Relaxed point defects in Sr2PdO3 (Pmm2)

Each is one defect in a periodic cell, named by the atoms that it adds and removes. Nearby atoms may have rearranged, and its site needn't be the most stable one. Unless it was free, the lattice is the bulk crystal's, which may come from another functional.

One O vacancy (O47Pd16Sr32, charge +2), loosely relaxed in r2SCAN+rVV10:
95
Lattice="-7.8978 0 7.0368 -7.8978 0 -7.0368 0 -12.9833 0" pbc="T T T"
O -9.829 -11.216 -3.505
O -5.968 -11.217 -3.509
Pd -11.809 -10.942 -3.539
Pd -3.989 -10.942 -3.538
Pd -7.899 -10.832 -3.478
O -11.781 -8.926 -3.528
O -7.898 -8.856 -3.53
O -4.016 -8.926 -3.527
Sr -11.842 -6.497 -3.513
Sr -7.898 -6.495 -3.521
Sr -3.958 -6.495 -3.515
O -11.781 -4.061 -3.527
O -7.898 -4.129 -3.53
O -4.015 -4.06 -3.527
Pd -7.899 -2.151 -3.478
Pd -11.808 -2.042 -3.54
Pd -3.989 -2.043 -3.539
O -9.828 -1.766 -3.509
O -5.968 -1.766 -3.505
O -13.807 -6.488 -1.768
O -9.864 -6.489 -1.76
O -5.933 -6.489 -1.758
O -1.99 -6.49 -1.773
Sr -13.826 -9.04 -1.736
Sr -9.887 -9.034 -1.732
Sr -5.909 -9.034 -1.732
Sr -1.97 -9.04 -1.734
Sr -13.826 -3.938 -1.735
Sr -9.886 -3.945 -1.732
Sr -5.908 -3.944 -1.732
Sr -1.969 -3.939 -1.734
Sr -10.021 -0.001 -1.698
Sr -5.776 0.001 -1.696
O -7.899 -0.001 -0.396
Pd -7.897 -10.945 -0.157
Pd -7.898 -2.039 -0.157
Pd -11.841 -10.92 -0.108
Pd -3.954 -10.92 -0.108
Pd -11.842 -2.064 -0.108
Pd -3.954 -2.065 -0.108
O -11.906 0 -0.106
O -3.889 -0.001 -0.106
O -11.83 -8.907 -0.028
O -7.898 -8.923 -0.034
O -3.966 -8.908 -0.028
Sr -11.835 -6.495 0.016
Sr -7.9 -6.495 0.031
Sr -3.956 -6.496 0.013
O -11.83 -4.078 -0.029
O -7.897 -4.062 -0.034
O -3.966 -4.079 -0.028
O -0.003 -0.001 -0.004
O -13.817 -10.945 0.136
O -1.977 -10.942 0.138
O -13.818 -2.038 0.137
O -1.978 -2.041 0.137
O -9.869 -11.008 0.156
O -5.926 -11.008 0.156
O -9.869 -1.975 0.155
O -5.926 -1.974 0.156
Sr -13.702 0 1.64
Sr -2.093 0 1.64
O -13.828 -6.489 1.743
O -1.971 -6.488 1.746
Sr -9.854 0 1.741
Sr -5.943 0 1.742
Sr -13.817 -9.055 1.758
Sr -9.875 -9.069 1.781
Sr -5.921 -9.068 1.782
Sr -1.979 -9.053 1.758
O -9.882 -6.49 1.769
O -5.914 -6.488 1.766
Sr -13.817 -3.924 1.759
Sr -9.875 -3.911 1.781
Sr -5.922 -3.908 1.782
Sr -1.978 -3.924 1.759
O -11.722 -0.001 3.388
O -7.899 0 3.363
O -4.076 0 3.389
Pd -7.898 -10.93 3.46
O -7.899 -8.916 3.491
Sr -7.895 -6.495 3.532
O -7.898 -4.069 3.491
Pd -7.898 -2.054 3.459
O -9.89 -10.928 3.673
O -5.907 -10.928 3.674
O -9.89 -2.055 3.674
O -5.907 -2.055 3.672
Sr -9.832 0 5.23
Sr -5.963 0 5.231
Pd -7.897 -10.93 6.952
O -7.897 -8.912 7.012
Sr -7.901 -6.496 7.032
O -7.897 -4.075 7.013
Pd -7.898 -2.055 6.953

One O vacancy (O47Pd16Sr32, charge +1, atomic moments summing to 0.8 μB), loosely relaxed in r2SCAN+rVV10:
95
Lattice="-7.8978 0 7.0368 -7.8978 0 -7.0368 0 -12.9833 0" pbc="T T T"
Sr -7.892 -6.489 -7.03
Sr -9.865 -9.082 -5.262
Sr -5.931 -9.079 -5.264
O -9.863 -6.495 -5.282
O -5.931 -6.493 -5.278
Sr -9.865 -3.907 -5.263
Sr -5.932 -3.906 -5.264
O -9.853 -11.221 -3.508
O -5.945 -11.221 -3.511
Pd -7.899 -10.918 -3.505
O -11.783 -8.918 -3.529
O -7.898 -8.878 -3.524
O -4.015 -8.92 -3.529
Sr -11.841 -6.49 -3.515
Sr -7.899 -6.488 -3.508
Sr -3.948 -6.493 -3.515
O -11.782 -4.062 -3.529
O -7.899 -4.102 -3.524
O -4.014 -4.064 -3.529
Pd -7.899 -2.062 -3.506
O -9.853 -1.761 -3.511
O -5.944 -1.762 -3.509
O -9.871 -6.493 -1.76
O -5.924 -6.492 -1.763
O -1.982 -6.493 -1.763
Sr -9.868 -3.918 -1.751
Sr -9.868 -9.068 -1.749
Sr -5.928 -9.066 -1.749
Sr -13.82 -9.039 -1.73
Sr -1.976 -9.04 -1.732
Sr -13.819 -3.945 -1.73
Sr -5.929 -3.918 -1.75
Sr -1.975 -3.945 -1.731
Sr -9.977 0 -1.72
Sr -5.82 0.001 -1.719
O -7.899 0 -0.294
Pd -11.841 -10.923 -0.11
Pd -7.898 -10.938 -0.127
Pd -3.954 -10.923 -0.111
Pd -11.841 -2.061 -0.11
Pd -3.954 -2.06 -0.111
Pd -7.897 -2.046 -0.128
O -11.899 0 -0.123
O -3.895 0 -0.124
O -11.826 -8.907 -0.03
O -7.898 -8.914 -0.031
O -3.97 -8.906 -0.031
Sr -11.851 -6.492 0.015
Sr -7.893 -6.493 0.014
Sr -3.956 -6.491 0.019
O -11.825 -4.077 -0.03
O -7.898 -4.071 -0.03
O -3.971 -4.076 -0.032
O -13.818 -10.94 0.133
O -1.977 -10.937 0.134
O -13.818 -2.043 0.134
O -1.977 -2.045 0.134
O -9.871 -11 0.164
O -5.925 -11.001 0.163
O -9.87 -1.983 0.162
O -5.924 -1.982 0.163
Sr -13.725 0 1.66
Sr -9.842 -0.001 1.735
Sr -5.954 0 1.736
Sr -2.071 0.001 1.659
Sr -9.88 -9.068 1.79
Sr -5.917 -9.069 1.788
O -9.88 -6.49 1.752
O -5.918 -6.491 1.76
Sr -9.879 -3.912 1.791
Sr -5.915 -3.914 1.789
Pd -7.898 -10.925 3.446
Pd -7.898 -2.058 3.447
O -11.697 -0.001 3.382
O -7.899 0 3.371
O -4.101 0.001 3.384
Pd -11.867 -10.945 3.486
Pd -3.93 -10.943 3.486
O -7.898 -8.906 3.489
Sr -7.903 -6.492 3.527
O -7.898 -4.078 3.488
Pd -11.867 -2.04 3.486
Pd -3.93 -2.038 3.485
O -9.879 -10.913 3.69
O -5.918 -10.913 3.691
O -9.879 -2.07 3.692
O -5.918 -2.07 3.691
Sr -9.838 0 5.223
Sr -5.958 0.001 5.224
O -5.918 -6.492 5.266
Pd -7.898 -10.93 6.937
Pd -7.898 -2.053 6.937
O -7.898 -8.907 7.011
O -7.897 -4.074 7.01
O -7.9 0.001 6.997

One Sr vacancy (O48Pd16Sr31, charge -2), loosely relaxed in r2SCAN+rVV10:
95
Lattice="-7.8978 0 7.0368 -7.8978 0 -7.0368 0 -12.9833 0" pbc="T T T"
Sr -9.824 -8.989 -5.297
Sr -5.971 -8.987 -5.293
Sr -9.821 -3.991 -5.297
Sr -5.972 -3.993 -5.294
O -7.899 -0.001 -3.756
Sr -7.892 -6.495 -3.719
Pd -7.898 -10.93 -3.619
Pd -7.897 -2.056 -3.619
O -7.9 -8.903 -3.539
Sr -11.836 -6.493 -3.497
Sr -3.971 -6.495 -3.502
O -7.899 -4.083 -3.538
O -9.872 -10.977 -3.343
O -5.924 -10.976 -3.344
O -9.871 -2.008 -3.343
O -5.923 -2.008 -3.344
O -13.652 -6.494 -1.865
O -2.145 -6.491 -1.874
O -9.825 -6.49 -1.771
O -5.967 -6.49 -1.763
Sr -9.871 -0.001 -1.831
Sr -5.924 -0.001 -1.832
Sr -13.869 -8.986 -1.682
Sr -9.878 -9.036 -1.742
Sr -5.918 -9.033 -1.744
Sr -1.927 -8.984 -1.681
Sr -13.868 -4 -1.683
Sr -1.925 -3.998 -1.682
Sr -9.88 -3.945 -1.742
Sr -5.916 -3.947 -1.745
O -11.828 0 -0.243
O -7.898 -0.001 -0.245
O -3.969 -0.001 -0.243
Pd -11.847 -10.93 -0.094
Pd -7.898 -10.931 -0.094
Pd -3.948 -10.93 -0.094
Pd -11.847 -2.053 -0.094
Pd -7.897 -2.055 -0.094
Pd -3.947 -2.054 -0.094
O -11.848 -8.905 -0.024
O -7.899 -8.911 -0.023
O -3.949 -8.906 -0.023
Sr -11.875 -6.493 0.008
Sr -7.9 -6.494 0.023
Sr -3.913 -6.495 0.009
O -11.848 -4.078 -0.022
O -7.898 -4.075 -0.025
O -3.948 -4.079 -0.021
O -13.816 -10.974 0.188
O -9.87 -10.953 0.187
O -5.925 -10.953 0.186
O -1.979 -10.975 0.186
O -13.816 -2.01 0.185
O -9.87 -2.031 0.187
O -5.925 -2.032 0.187
O -1.979 -2.009 0.186
O -9.852 -6.491 1.75
O -5.945 -6.491 1.745
Sr -13.817 -0.001 1.695
Sr -9.875 -0.001 1.685
Sr -5.92 -0.001 1.684
Sr -1.978 0 1.695
Sr -9.877 -9.029 1.803
Sr -5.921 -9.029 1.802
O -13.64 -6.489 1.844
Sr -9.873 -3.953 1.803
Sr -5.924 -3.953 1.804
O -2.157 -6.489 1.856
O -11.828 -0.001 3.276
O -7.898 0.001 3.253
O -3.969 0 3.275
Pd -11.845 -10.929 3.422
Pd -7.898 -10.928 3.433
Pd -3.95 -10.928 3.422
Pd -11.845 -2.056 3.421
Pd -7.898 -2.054 3.433
Pd -3.95 -2.056 3.422
O -11.86 -8.918 3.489
O -7.898 -8.896 3.509
O -3.935 -8.916 3.489
O -11.86 -4.069 3.488
O -7.898 -4.084 3.51
O -3.935 -4.068 3.487
O -9.871 -10.927 3.728
O -5.924 -10.926 3.727
Sr -7.892 -6.489 3.738
O -9.871 -2.056 3.728
O -5.924 -2.057 3.728
Sr -9.876 -0.001 5.214
Sr -5.919 0 5.214
O -7.898 -0.001 6.756
Pd -7.897 -10.943 6.947
Pd -7.897 -2.043 6.946
O -7.897 -8.946 7.032
O -7.897 -4.04 7.032

One Pd vacancy (O48Pd15Sr32, charge -2), loosely relaxed in r2SCAN+rVV10:
95
Lattice="-7.8978 0 7.0368 -7.8978 0 -7.0368 0 -12.9833 0" pbc="T T T"
Sr -7.897 -6.502 -6.985
Sr -9.801 -12.906 -5.275
Sr -5.995 -12.904 -5.276
Sr -9.755 -9.134 -5.172
Sr -6.042 -9.138 -5.172
Sr -9.872 -3.893 -5.228
Sr -5.924 -3.894 -5.228
O -7.898 -0.093 -3.688
Pd -7.898 -2.055 -3.605
O -9.87 -10.983 -3.518
O -5.927 -10.983 -3.517
O -11.818 -8.906 -3.515
O -3.98 -8.904 -3.514
O -7.898 -8.753 -3.501
Sr -11.8 -6.505 -3.489
Sr -7.903 -6.455 -3.491
Sr -3.991 -6.503 -3.491
O -11.847 -4.085 -3.515
O -7.899 -4.092 -3.523
O -3.95 -4.084 -3.515
O -9.879 -2.032 -3.332
O -5.918 -2.032 -3.332
Sr -9.784 -12.907 -1.921
Sr -6.014 -12.907 -1.921
Sr -9.769 -9.119 -1.829
Sr -6.028 -9.121 -1.826
O -13.826 -6.486 -1.75
Sr -13.793 -9.071 -1.729
Sr -2.004 -9.068 -1.726
O -9.894 -6.467 -1.724
O -5.903 -6.467 -1.73
O -1.972 -6.484 -1.748
Sr -13.816 -3.919 -1.709
Sr -9.869 -3.905 -1.709
Sr -5.928 -3.905 -1.709
Sr -1.98 -3.918 -1.709
O -11.765 -0.001 -0.321
O -4.034 -0.003 -0.322
O -7.9 -0.002 -0.229
Pd -11.845 -10.941 -0.106
Pd -3.952 -10.944 -0.106
Pd -11.847 -2.03 -0.084
Pd -7.898 -2.046 -0.061
Pd -3.95 -2.031 -0.084
Pd -7.898 -10.941 -0.046
O -11.844 -8.918 -0.025
O -7.899 -8.92 0.012
O -3.953 -8.921 -0.026
Sr -11.846 -6.517 0.031
Sr -7.894 -6.515 0.011
Sr -3.955 -6.522 0.03
O -11.866 -4.075 0.002
O -7.898 -4.087 0.009
O -3.931 -4.077 0.002
O -13.825 -10.979 0.138
O -1.972 -10.98 0.142
O -9.872 -10.959 0.166
O -5.925 -10.961 0.165
O -9.873 -2.078 0.216
O -5.924 -2.079 0.216
O -13.822 -1.97 0.192
O -1.975 -1.971 0.192
Sr -9.889 -12.98 1.669
Sr -5.909 -12.981 1.67
O -1.995 -6.455 1.748
Sr -9.908 -9.083 1.794
Sr -5.89 -9.081 1.791
O -13.804 -6.459 1.752
O -9.868 -6.499 1.774
O -5.928 -6.497 1.779
Sr -9.881 -3.936 1.819
Sr -5.917 -3.934 1.819
O -7.901 -0.005 3.243
O -11.833 -0.012 3.258
O -3.965 -0.013 3.258
Pd -11.848 -2.046 3.442
Pd -7.899 -2.044 3.438
Pd -3.95 -2.046 3.442
Pd -11.875 -10.945 3.469
Pd -7.899 -10.935 3.459
Pd -3.923 -10.947 3.469
O -7.899 -8.903 3.505
O -7.898 -4.083 3.52
Sr -7.9 -6.503 3.555
O -9.864 -10.957 3.683
O -5.934 -10.96 3.679
O -9.87 -2.039 3.708
O -5.927 -2.037 3.709
Sr -9.902 -12.977 5.203
Sr -5.895 -12.977 5.203
O -7.9 -12.978 6.762
Pd -7.899 -10.94 6.891
Pd -7.899 -2.034 6.943
O -7.898 -8.913 6.992
O -7.898 -4.073 7.028

One interstitial O atom (O49Pd16Sr32, charge -2), loosely relaxed in r2SCAN+rVV10:
97
Lattice="-7.8978 0 7.0368 -7.8978 0 -7.0368 0 -12.9833 0" pbc="T T T"
Sr -9.795 -8.954 -5.255
Sr -5.986 -8.964 -5.259
O -7.885 -7.723 -5.284
Sr -9.894 -3.947 -5.234
Sr -5.896 -3.946 -5.237
O -7.895 -0.021 -3.83
Pd -7.896 -2.049 -3.616
Pd -7.901 -10.963 -3.485
O -11.82 -8.912 -3.539
O -3.974 -8.91 -3.54
Sr -11.866 -6.489 -3.478
Sr -3.921 -6.485 -3.474
O -11.871 -4.057 -3.492
O -7.896 -4.075 -3.523
O -3.923 -4.054 -3.489
Sr -7.899 -6.53 -3.414
O -9.878 -11.043 -3.294
O -5.919 -11.028 -3.302
O -9.872 -2.022 -3.326
O -5.92 -2.018 -3.324
O -7.907 -9.032 -3.042
Sr -13.768 -9.066 -1.785
Sr -2.033 -9.066 -1.785
Sr -9.876 -0.018 -1.807
Sr -5.916 -0.01 -1.809
Sr -9.9 -9.087 -1.691
Sr -5.904 -9.081 -1.694
O -9.876 -6.484 -1.731
O -5.916 -6.483 -1.737
Sr -13.822 -3.925 -1.709
Sr -9.861 -3.93 -1.735
Sr -5.933 -3.929 -1.734
Sr -1.971 -3.926 -1.709
O -11.859 -12.981 -0.248
O -7.898 -0.007 -0.242
O -3.932 0.001 -0.248
Pd -11.865 -10.934 -0.078
Pd -3.929 -10.934 -0.078
Pd -11.841 -2.043 -0.093
Pd -7.896 -2.049 -0.079
Pd -3.951 -2.044 -0.094
Pd -7.898 -10.939 -0.035
O -11.863 -8.909 -0.011
O -3.935 -8.91 -0.015
Sr -11.808 -6.487 -0.005
Sr -7.892 -6.514 0.014
Sr -3.992 -6.491 0
O -11.818 -4.057 -0.043
O -7.898 -4.08 -0.009
O -3.977 -4.06 -0.042
O -7.898 -8.919 0.084
O -13.839 -10.955 0.154
O -9.883 -10.987 0.187
O -5.913 -10.991 0.178
O -1.957 -10.947 0.169
O -13.815 -2.014 0.175
O -9.869 -2.012 0.191
O -5.924 -2.013 0.191
O -1.979 -2.025 0.181
Sr -13.829 -12.957 1.689
Sr -9.872 -12.976 1.705
Sr -5.924 -12.976 1.704
Sr -1.965 -12.96 1.69
Sr -9.892 -9.055 1.779
Sr -5.899 -9.054 1.774
O -9.808 -6.479 1.755
O -5.982 -6.478 1.761
O -13.379 -6.312 1.768
O -2.403 -6.319 1.765
Sr -9.878 -3.927 1.8
Sr -5.917 -3.928 1.798
O -11.842 -12.982 3.262
O -7.9 -0.007 3.291
O -3.958 -0.001 3.26
Pd -11.861 -10.932 3.423
Pd -7.897 -10.926 3.388
Pd -3.933 -10.934 3.422
O -7.895 -8.908 3.385
Pd -11.844 -2.039 3.441
Pd -7.897 -2.05 3.428
Pd -3.95 -2.041 3.44
Sr -7.899 -6.51 3.529
O -7.897 -4.079 3.505
O -9.875 -10.996 3.64
O -5.919 -10.998 3.636
O -9.868 -2.019 3.706
O -5.926 -2.021 3.705
Sr -9.863 -12.981 5.209
Sr -5.931 -12.982 5.21
O -5.916 -6.48 5.25
O -9.877 -6.481 5.259
O -7.901 -9.008 6.512
Pd -7.9 -10.96 6.805
O -7.903 -0.04 6.805
Sr -7.89 -6.537 6.942
O -7.895 -4.091 7.034
Pd -7.897 -2.066 6.965

One interstitial O atom (O49Pd16Sr32, charge -1, atomic moments summing to 0.9 μB), loosely relaxed in r2SCAN+rVV10:
97
Lattice="-7.8978 0 7.0368 -7.8978 0 -7.0368 0 -12.9833 0" pbc="T T T"
Sr -7.893 -6.536 -7.005
O -7.897 -8.119 -5.222
Sr -9.898 -3.908 -5.243
Sr -5.895 -3.909 -5.243
O -7.898 -12.974 -3.787
Pd -7.897 -2.039 -3.615
Pd -7.897 -10.938 -3.496
Sr -11.851 -6.471 -3.501
Sr -7.897 -6.506 -3.488
Sr -3.941 -6.47 -3.502
O -7.897 -4.067 -3.541
O -9.881 -10.992 -3.313
O -5.912 -10.99 -3.314
O -9.872 -2.008 -3.334
O -5.921 -2.008 -3.335
O -7.898 -8.986 -3.12
Sr -13.775 -9.055 -1.779
Sr -2.017 -9.054 -1.779
O -9.862 -6.481 -1.76
O -5.931 -6.481 -1.762
Sr -9.871 -0.004 -1.817
Sr -5.922 -0.004 -1.817
Sr -9.903 -9.065 -1.692
Sr -5.893 -9.064 -1.692
Sr -13.827 -3.927 -1.714
Sr -9.863 -3.919 -1.735
Sr -5.932 -3.92 -1.735
Sr -1.966 -3.927 -1.714
O -11.851 -12.979 -0.254
O -3.943 -12.979 -0.255
O -7.898 0 -0.244
Pd -11.849 -10.937 -0.1
Pd -7.897 -10.935 -0.064
Pd -3.944 -10.937 -0.101
Pd -11.839 -2.041 -0.098
Pd -7.897 -2.044 -0.086
Pd -3.956 -2.041 -0.099
O -11.845 -8.905 -0.02
O -7.898 -8.91 0.04
O -3.948 -8.905 -0.022
Sr -11.83 -6.472 0.011
Sr -7.894 -6.498 0.008
Sr -3.967 -6.473 0.014
O -11.824 -4.058 -0.037
O -7.897 -4.074 -0.015
O -3.971 -4.058 -0.037
O -13.827 -10.977 0.133
O -1.966 -10.974 0.134
O -9.875 -10.976 0.19
O -5.918 -10.976 0.189
O -13.816 -2.001 0.161
O -9.869 -2.007 0.19
O -5.926 -2.007 0.19
O -1.979 -2.003 0.162
Sr -13.831 -12.967 1.688
Sr -9.87 -12.976 1.704
Sr -5.924 -12.976 1.705
Sr -1.963 -12.967 1.687
Sr -13.716 -9.087 1.78
Sr -9.866 -9.057 1.782
Sr -5.927 -9.056 1.78
Sr -2.08 -9.085 1.781
O -9.838 -6.484 1.755
O -5.957 -6.483 1.759
O -13.554 -6.353 1.756
O -2.239 -6.352 1.756
Sr -9.873 -3.922 1.797
Sr -5.92 -3.92 1.796
O -11.848 -12.977 3.26
O -3.947 -12.977 3.259
O -7.899 -0.004 3.293
Pd -11.84 -10.936 3.444
Pd -7.897 -10.93 3.396
Pd -3.954 -10.937 3.444
O -7.896 -8.907 3.41
Pd -11.841 -2.035 3.441
Pd -7.897 -2.047 3.428
Pd -3.952 -2.035 3.441
O -11.834 -8.904 3.512
O -3.961 -8.905 3.512
O -11.83 -4.054 3.527
O -7.897 -4.076 3.501
O -3.964 -4.055 3.527
Sr -7.899 -6.499 3.558
O -9.866 -10.996 3.672
O -5.928 -10.998 3.672
O -9.868 -2.02 3.708
O -5.925 -2.019 3.707
Sr -9.857 -0.004 5.222
Sr -5.936 -0.004 5.223
O -9.867 -6.479 5.279
O -5.929 -6.478 5.276
O -7.896 -8.958 6.584
Pd -7.897 -10.93 6.828
O -7.899 -0.012 6.851
O -7.896 -4.088 7.035
Pd -7.898 -2.058 6.956

One interstitial Sr atom (O48Pd16Sr33, charge +2), relaxed in r2SCAN+rVV10:
97
Lattice="-7.8978 0 7.0368 -7.8978 0 -7.0368 0 -12.9833 0" pbc="T T T"
Sr -5.915 -3.946 -5.246
Sr -7.755 -10.769 -4.683
O -7.927 -0.058 -3.801
O -7.856 -8.739 -3.568
Pd -7.904 -2.034 -3.597
O -9.764 -10.956 -3.53
O -5.817 -10.962 -3.492
Pd -11.765 -10.946 -3.497
O -11.776 -8.907 -3.504
Sr -7.865 -6.423 -3.522
O -7.878 -4.027 -3.539
O -9.898 -2.058 -3.431
O -5.908 -1.949 -3.387
Pd -8.349 -11.866 -2.197
Sr -5.642 -12.971 -1.829
Sr -5.96 -9.065 -1.819
Sr -13.771 -9.016 -1.754
Sr -9.804 -9.009 -1.814
Sr -1.977 -9.01 -1.761
O -13.798 -6.485 -1.776
O -9.852 -6.452 -1.784
O -5.913 -6.45 -1.775
Sr -9.854 -3.937 -1.766
Sr -5.92 -3.886 -1.766
Sr -13.828 -3.939 -1.729
Sr -10.398 -0.334 -1.713
O -7.782 -12.894 -0.458
Pd -7.893 -1.971 -0.173
O -3.863 -12.948 -0.103
Pd -3.905 -10.884 -0.061
O -3.983 -4.042 -0.065
Pd -3.956 -2.034 -0.116
O -15.778 -12.966 -0.005
Pd -11.866 -10.916 -0.039
O -11.775 -8.892 -0.042
O -7.913 -8.891 0.045
O -3.944 -8.866 -0.025
Sr -11.754 -6.455 -0.029
Sr -7.873 -6.457 -0.011
Sr -3.998 -6.443 -0.034
O -11.8 -4.07 -0.039
O -7.898 -3.991 -0.042
Pd -11.87 -2.077 -0.008
O -12.051 0 -0.037
Pd -7.908 -10.883 0.053
O -5.909 -10.944 0.148
O -1.98 -2.047 0.122
O -9.888 -11.076 0.23
O -13.851 -10.87 0.243
O -1.925 -10.911 0.224
O -13.839 -2.111 0.163
O -9.873 -1.932 0.177
O -5.928 -1.93 0.151
Sr -5.875 -12.94 1.722
Sr -2.115 -8.863 1.737
O -9.842 -6.466 1.739
O -5.919 -6.469 1.737
O -13.736 -6.43 1.707
O -2.017 -6.436 1.71
Sr -13.702 -0.141 1.739
Sr -2.092 -0.107 1.704
Sr -9.838 -9.031 1.788
Sr -5.881 -9.023 1.788
Sr -13.552 -8.831 1.751
Sr -9.842 -3.903 1.769
Sr -5.938 -3.904 1.751
Sr -1.975 -3.933 1.751
Sr -9.865 0 1.816
O -7.836 -12.972 3.343
O -11.75 -12.974 3.417
Pd -7.842 -10.908 3.423
Pd -11.814 -2.054 3.432
Pd -7.881 -2.052 3.408
Pd -3.988 -2.087 3.378
O -4.034 -0.012 3.402
Pd -11.77 -10.907 3.472
O -11.783 -8.87 3.507
O -7.865 -8.892 3.484
Sr -7.881 -6.477 3.523
Sr -3.97 -6.459 3.517
Sr -11.781 -6.438 3.541
O -11.827 -4.057 3.482
O -7.891 -4.066 3.469
O -3.977 -4.083 3.457
O -5.854 -10.913 3.646
O -9.784 -10.988 3.712
O -9.847 -1.984 3.686
O -5.929 -2.023 3.718
Sr -6.004 -0.004 5.219
O -9.851 -6.468 5.257
Sr -9.852 -3.917 5.292
Sr -9.832 -0.013 5.252
Pd -7.886 -10.924 6.678
Pd -7.904 -2.048 6.91
O -7.887 -8.911 6.962
Sr -7.89 -6.484 7.023
O -7.91 -4.071 7.004

One interstitial Sr atom (O48Pd16Sr33, charge +1, atomic moments summing to 1 μB), loosely relaxed in r2SCAN+rVV10:
97
Lattice="-7.8978 0 7.0368 -7.8978 0 -7.0368 0 -12.9833 0" pbc="T T T"
Sr -9.86 -3.922 -5.276
Sr -5.918 -3.94 -5.24
Sr -7.791 -10.784 -4.712
O -7.882 -0.062 -3.902
Pd -7.889 -2.035 -3.667
O -9.827 -10.937 -3.59
O -7.863 -8.745 -3.583
O -5.836 -10.958 -3.513
Pd -11.801 -10.927 -3.548
O -11.812 -8.887 -3.527
Sr -7.882 -6.435 -3.518
O -7.885 -4.047 -3.518
O -9.881 -2.037 -3.425
O -5.903 -1.983 -3.382
Pd -8.211 -11.754 -2.222
Sr -9.803 -9.053 -1.828
Sr -5.987 -9.09 -1.817
Sr -13.768 -9.014 -1.753
Sr -1.985 -9.016 -1.762
O -9.851 -6.457 -1.774
O -5.915 -6.454 -1.78
Sr -9.839 -3.915 -1.76
Sr -5.684 -0.023 -1.811
Sr -13.816 -3.935 -1.728
Sr -5.936 -3.886 -1.748
Sr -1.957 -3.916 -1.742
Sr -10.28 -0.258 -1.721
O -7.81 -12.913 -0.309
O -12.015 -12.978 -0.084
O -3.877 -12.957 -0.109
Pd -3.906 -10.893 -0.061
O -3.974 -4.049 -0.057
Pd -7.892 -1.988 -0.111
Pd -3.947 -2.038 -0.103
Pd -11.866 -10.912 -0.031
O -11.778 -8.886 -0.042
O -3.953 -8.872 -0.037
Sr -15.785 -6.491 -0.001
Sr -11.764 -6.455 -0.033
Sr -7.868 -6.469 -0.009
Sr -4.01 -6.451 -0.033
O -11.795 -4.065 -0.041
O -7.9 -4.02 -0.026
Pd -11.857 -2.065 -0.036
O -5.902 -10.952 0.149
Pd -7.908 -10.885 0.111
O -7.915 -8.883 0.051
O -1.969 -2.046 0.12
O -13.852 -10.87 0.229
O -1.92 -10.915 0.192
O -13.828 -2.119 0.151
O -5.919 -1.952 0.171
O -9.873 -1.93 0.187
O -9.893 -11.049 0.261
Sr -5.893 -12.941 1.719
Sr -2.137 -8.874 1.737
O -9.852 -6.46 1.735
O -5.913 -6.465 1.747
O -13.736 -6.427 1.717
O -2.021 -6.432 1.709
Sr -13.681 -0.144 1.726
Sr -2.094 -0.102 1.717
Sr -9.851 -12.976 1.809
Sr -9.844 -9.032 1.798
Sr -5.899 -9.03 1.786
Sr -13.561 -8.839 1.758
Sr -9.849 -3.897 1.778
Sr -5.928 -3.903 1.768
O -11.766 -12.979 3.423
O -7.844 -12.975 3.357
Pd -7.863 -10.911 3.442
Pd -11.814 -2.053 3.431
Pd -7.881 -2.05 3.415
Pd -3.971 -2.069 3.389
O -4.024 -0.006 3.419
Pd -11.79 -10.911 3.472
O -11.795 -8.87 3.508
O -7.878 -8.887 3.496
Sr -7.89 -6.478 3.517
Sr -3.96 -6.458 3.529
Sr -11.784 -6.444 3.545
O -11.827 -4.061 3.486
O -7.891 -4.07 3.477
O -3.954 -4.074 3.465
O -9.808 -10.989 3.72
O -5.89 -10.92 3.668
O -9.847 -1.99 3.695
O -5.922 -2.035 3.712
Sr -5.976 -0.003 5.203
O -9.85 -6.467 5.266
O -5.911 -6.477 5.258
Sr -9.841 -0.01 5.251
Pd -7.881 -10.927 6.644
Pd -7.894 -2.046 6.885
O -7.87 -12.968 6.984
O -7.887 -8.913 6.96
O -7.904 -4.075 7.004
